Relaxed surfaces of Co2Pd14S7 (P-43m)

Miller indices refer to the conventional cell with roughly a = 8.9 Å. A slab's termination, or an adsorbate's site, needn't be the most stable one. Unless it was free, the lattice is the bulk crystal's, which may come from another functional.

A (111) slab (8 Co, 56 Pd and 28 S atoms, net moment 18.2 μB), relaxed in r2SCAN with the first 39 atoms held:
92
Lattice="12.6424 0 0 6.3212 10.9486 0 0 0 24.2493" pbc="T T F"
S 12.642 3.65 10.318
S 9.482 9.124 10.318
S 15.803 9.124 10.318
S 12.642 7.299 10.51
Pd 2.672 1.543 10.688
Pd 9.97 1.543 10.688
Pd 6.321 7.863 10.688
Pd 10.508 4.261 10.751
Pd 14.777 4.261 10.751
Pd 8.944 6.969 10.751
Pd 16.341 6.969 10.751
Pd 11.079 10.667 10.751
Pd 14.206 10.667 10.751
S 6.321 1.437 11.101
S 4.405 4.756 11.101
S 8.238 4.756 11.101
Pd 12.642 1.805 11.629
Pd 7.885 10.046 11.629
Pd 17.4 10.046 11.629
Co 6.321 3.65 11.948
Pd 11.179 6.454 12.301
Pd 14.106 6.454 12.301
Pd 12.642 8.989 12.301
S 3.161 1.825 12.899
S 9.482 1.825 12.899
S 6.321 7.299 12.899
S 0 0 13.132
Pd 6.321 0.621 13.304
Pd 3.698 5.164 13.304
Pd 8.944 5.164 13.304
Pd 11.124 3.337 13.37
Pd 14.161 3.337 13.37
Pd 8.452 7.965 13.37
Pd 16.833 7.965 13.37
Pd 9.97 10.595 13.37
Pd 15.314 10.595 13.37
S 12.642 5.047 13.695
S 10.692 8.425 13.695
S 14.593 8.425 13.695
Pd 12.642 1.696 7.541
Pd 7.79 10.101 7.541
Pd 17.495 10.101 7.541
S 9.559 5.519 7.558
S 15.726 5.519 7.558
S 12.642 10.86 7.558
S 6.321 3.65 8.077
Pd 4.259 0.669 8.184
Pd 8.383 0.669 8.184
Pd 2.709 3.354 8.184
Pd 9.934 3.354 8.184
Pd 12.642 4.296 8.231
Pd 4.771 6.926 8.184
Pd 7.872 6.926 8.184
Pd 10.042 8.8 8.231
Pd 15.243 8.8 8.231
S 2.06 1.189 8.464
S 10.582 1.189 8.464
S 6.321 8.57 8.464
Pd 11.051 6.381 9.064
Pd 14.233 6.381 9.064
Pd 12.642 9.136 9.064
Pd 0 0 9.675
Co 5 2.887 9.7
Co 7.642 2.887 9.7
Co 6.321 5.175 9.7
Pd 4.802 2.772 14.169
Pd 7.841 2.772 14.169
Pd 6.321 5.404 14.169
Pd 12.642 7.299 14.551
Co 12.642 1.559 14.883
Co 7.671 10.169 14.883
Co 17.614 10.169 14.883
S 6.321 0.111 15.563
S 3.256 5.419 15.563
S 9.386 5.419 15.563
S 6.321 3.65 15.651
Pd 12.642 4.221 15.78
Pd 9.976 8.838 15.78
Pd 15.308 8.838 15.78
Pd 4.145 0.627 15.889
Pd 8.497 0.627 15.889
Pd 2.616 3.276 15.889
Pd 10.027 3.276 15.889
Pd 4.792 7.045 15.889
Pd 7.851 7.045 15.889
S 1.901 1.097 16.325
S 10.742 1.097 16.325
S 6.321 8.754 16.325
Pd 11.135 6.429 16.485
Pd 14.15 6.429 16.485
Pd 12.642 9.04 16.485
Co 0 0 16.808

A (111) slab (8 Co, 56 Pd and 28 S atoms, net moment 18.2 μB), relaxed in r2SCAN with the first 45 atoms held:
92
Lattice="12.6424 0 0 6.3212 10.9486 0 0 0 27.1411" pbc="T T F"
Pd 4.857 2.804 11.47
Pd 7.785 2.804 11.47
Pd 6.321 5.34 11.47
S 12.642 3.65 12.068
S 9.482 9.124 12.068
S 15.803 9.124 12.068
S 12.642 7.299 12.301
Pd 2.623 1.514 12.473
Pd 10.019 1.514 12.473
Pd 10.511 4.316 12.539
Pd 14.773 4.316 12.539
Pd 8.993 6.945 12.539
Pd 16.292 6.945 12.539
Pd 6.321 7.92 12.473
Pd 11.124 10.636 12.539
Pd 14.161 10.636 12.539
S 6.321 1.397 12.864
S 4.37 4.776 12.864
S 8.272 4.776 12.864
Pd 12.642 1.753 13.337
Pd 7.84 10.072 13.337
Pd 17.445 10.072 13.337
Pd 6.321 3.65 13.861
Co 11.312 6.531 14.105
Co 13.973 6.531 14.105
Co 12.642 8.836 14.105
S 3.161 1.825 14.648
S 9.482 1.825 14.648
S 6.321 7.299 14.648
S 0 0 14.84
Pd 6.321 0.564 15.018
Pd 3.649 5.192 15.018
Pd 8.993 5.192 15.018
Pd 11.079 3.368 15.081
Pd 14.206 3.368 15.081
Pd 8.456 7.911 15.081
Pd 16.829 7.911 15.081
Pd 10.019 10.619 15.081
Pd 15.265 10.619 15.081
S 12.642 5.086 15.431
S 10.726 8.406 15.431
S 14.559 8.406 15.431
Pd 4.758 2.747 15.959
Pd 7.885 2.747 15.959
Pd 6.321 5.455 15.959
S 0 0 7.561
Pd 12.642 7.299 8.886
Co 12.642 1.524 9.241
Co 7.641 10.187 9.241
Co 17.644 10.187 9.241
S 9.518 5.495 9.352
S 15.767 5.495 9.352
S 12.642 10.907 9.352
Pd 4.234 0.581 9.933
Pd 8.409 0.581 9.933
Pd 2.62 3.376 9.933
Pd 10.023 3.376 9.933
Pd 12.642 4.209 9.921
Pd 4.708 6.992 9.933
Pd 7.935 6.992 9.933
Pd 9.966 8.844 9.921
Pd 15.319 8.844 9.921
S 2.009 1.16 10.284
S 10.633 1.16 10.284
S 6.321 8.628 10.284
Pd 11.038 6.373 10.786
Pd 14.247 6.373 10.786
Pd 12.642 9.152 10.786
Co 0 0 11.259
Co 12.642 7.299 16.241
Pd 12.642 1.667 16.81
Pd 7.765 10.115 16.81
Pd 17.52 10.115 16.81
S 6.321 0.05 17.283
S 3.204 5.449 17.283
S 9.438 5.449 17.283
Pd 4.129 0.617 17.602
Pd 8.513 0.617 17.602
Pd 2.599 3.267 17.602
Pd 10.043 3.267 17.602
Pd 12.642 4.309 17.564
Pd 4.791 7.064 17.602
Pd 7.851 7.064 17.602
Pd 10.053 8.794 17.564
Pd 15.232 8.794 17.564
S 1.968 1.136 18.086
S 10.674 1.136 18.086
S 6.321 8.676 18.086
Pd 11.152 6.438 18.334
Pd 14.133 6.438 18.334
Pd 12.642 9.02 18.334
S 12.642 7.299 19.851

A (100) slab (8 Co, 56 Pd and 28 S atoms, net moment 17 μB), relaxed in r2SCAN with the first 49 atoms held:
92
Lattice="8.9395 0 0 0 8.9395 0 0 0 32.159" pbc="T T F"
S 4.47 0 11.61
S 0 4.47 11.61
S 4.47 4.47 11.61
Pd 5.979 2.96 12.359
Pd 2.96 5.979 12.359
Co 0.941 0.941 12.551
Co 7.998 7.998 12.551
S 7.584 1.355 12.965
S 1.355 7.584 12.965
Pd 3.654 1.507 13.117
Pd 1.507 3.654 13.117
Pd 7.433 5.285 13.117
Pd 5.285 7.433 13.117
Pd 5.979 0.749 14.57
Pd 8.19 2.96 14.57
Pd 0.749 5.979 14.57
Pd 2.96 8.19 14.57
S 3.09 3.09 14.7
S 5.849 5.849 14.7
Pd 5.505 3.435 15.044
Pd 3.435 5.505 15.044
Pd 1.507 1.507 15.264
Pd 7.433 7.433 15.264
S 0 0 16.08
S 4.47 0 16.08
S 0 4.47 16.08
Pd 7.433 1.507 16.895
Pd 1.507 7.433 16.895
Pd 3.435 3.435 17.115
Pd 5.505 5.505 17.115
S 5.849 3.09 17.459
S 3.09 5.849 17.459
Pd 2.96 0.749 17.589
Pd 0.749 2.96 17.589
Pd 8.19 5.979 17.589
Pd 5.979 8.19 17.589
Pd 5.285 1.507 19.042
Pd 7.433 3.654 19.042
Pd 1.507 5.285 19.042
Pd 3.654 7.433 19.042
S 1.355 1.355 19.194
S 7.584 7.584 19.194
Co 7.998 0.941 19.608
Co 0.941 7.998 19.608
Pd 2.96 2.96 19.8
Pd 5.979 5.979 19.8
S 4.47 0 20.549
S 0 4.47 20.549
S 4.47 4.47 20.549
S 4.543 0.086 7.247
Pd 7.43 1.491 8.223
Pd 3.504 3.504 8.311
Pd 5.403 5.467 8.313
Pd 1.453 7.49 8.269
S 5.856 3.167 8.435
S 3.051 5.816 8.413
Pd 2.963 0.781 8.675
Pd 6.006 8.163 8.701
Pd 0.789 2.884 8.768
Pd 8.123 6.047 8.767
Pd 5.285 1.551 10.101
Pd 7.421 3.664 10.088
Pd 1.511 5.28 10.079
Pd 3.646 7.402 10.092
S 1.343 1.31 10.265
S 7.614 7.619 10.286
Co 8.045 0.981 10.706
Co 0.904 7.969 10.73
Pd 2.935 2.942 10.895
Pd 6 5.999 10.897
Pd 2.973 6.021 21.243
Pd 6.009 2.938 21.252
Co 1.054 0.869 21.511
Co 7.974 8.029 21.48
S 7.64 1.331 21.793
S 1.291 7.498 21.803
Pd 1.604 3.666 22.013
Pd 3.673 1.506 22.115
Pd 7.426 5.346 22.086
Pd 5.241 7.493 22.155
Pd 6.14 0.834 23.382
Pd 8.181 2.92 23.378
Pd 0.857 5.841 23.496
S 3.296 3.238 23.65
Pd 2.514 8.252 23.617
Pd 5.566 3.623 23.84
Pd 3.627 5.586 23.821
S 5.953 6.009 23.804
Pd 7.709 7.578 24.043
Pd 1.546 1.886 24.321
S 0.553 8.816 24.726
S 0.42 4.074 24.897

A (110) slab (8 Co, 56 Pd and 28 S atoms, net moment 17.7 μB), relaxed in r2SCAN with the first 38 atoms held:
92
Lattice="8.9395 0 0 0 12.6424 0 0 0 26.8881" pbc="T T F"
Pd 3.654 0 11.187
Pd 8.19 6.321 11.191
Pd 5.979 1.564 11.679
Pd 1.507 4.803 11.728
Pd 1.507 7.84 11.728
Pd 5.979 11.079 11.679
S 0 3.161 12.217
S 4.47 3.161 12.217
S 0 9.482 12.217
S 4.47 9.482 12.217
Pd 1.507 1.518 12.706
Pd 1.507 11.124 12.706
Pd 5.979 4.758 12.755
Pd 5.979 7.885 12.755
Pd 8.19 0 13.243
Pd 3.654 6.321 13.247
S 3.09 0 13.427
S 7.584 6.321 13.461
Pd 2.96 3.698 13.814
Pd 2.96 8.944 13.814
Pd 5.505 0 13.914
Pd 7.433 2.672 13.859
Pd 7.433 9.97 13.859
Co 0.941 6.321 14.047
S 0 0 15.378
Pd 3.435 1.464 15.378
S 5.849 1.951 15.378
Pd 0.749 2.135 15.378
Pd 5.285 4.19 15.378
S 1.355 4.405 15.378
Co 7.998 4.99 15.378
S 4.47 6.321 15.378
Co 7.998 7.652 15.378
S 1.355 8.238 15.378
Pd 5.285 8.452 15.378
Pd 0.749 10.508 15.378
S 5.849 10.692 15.378
Pd 3.435 11.179 15.378
S 7.636 0 7.312
Pd 7.487 3.407 7.741
Pd 7.487 9.235 7.741
Pd 3.016 1.418 7.81
Pd 3.016 11.225 7.81
Co 0.806 0 7.968
Pd 7.083 6.321 8.161
S 5.818 4.395 8.941
S 5.818 8.247 8.941
S 4.486 0 8.979
Co 7.906 1.289 9.146
S 1.244 1.926 9.136
Pd 5.353 2.137 9.052
Pd 0.819 4.165 9.053
S 0.209 6.321 9.062
Pd 0.819 8.477 9.053
Pd 5.353 10.505 9.052
S 1.244 10.717 9.136
Co 7.906 11.353 9.146
Pd 3.526 4.81 9.21
Pd 3.526 7.833 9.21
Co 0.869 0 10.51
Pd 5.481 6.321 10.518
Pd 2.931 2.593 10.631
Pd 7.394 3.682 10.583
Pd 7.394 8.96 10.583
Pd 2.931 10.049 10.631
S 7.548 0 11.028
S 3.114 6.321 10.97
Co 0.795 6.321 16.664
Pd 7.47 2.766 16.831
Pd 7.47 9.877 16.831
Pd 5.519 0 16.893
Pd 2.938 3.668 17.047
S 7.101 6.321 17.043
Pd 2.938 8.974 17.047
S 3.079 0 17.276
Pd 3.345 6.321 17.37
Pd 8.103 0 17.569
Pd 1.512 1.496 17.989
Pd 5.694 4.714 18.018
Pd 5.694 7.929 18.018
Pd 1.512 11.146 17.989
Pd 0.44 4.158 18.333
Pd 0.44 8.484 18.333
S 1.455 6.321 18.834
Pd 6.05 1.809 18.892
S 4.236 3.15 18.859
S 4.236 9.492 18.859
Pd 6.05 10.833 18.892
S 8.422 2.116 18.953
S 8.422 10.527 18.953
Pd 7.917 6.321 19.077
Pd 4.021 0 19.273
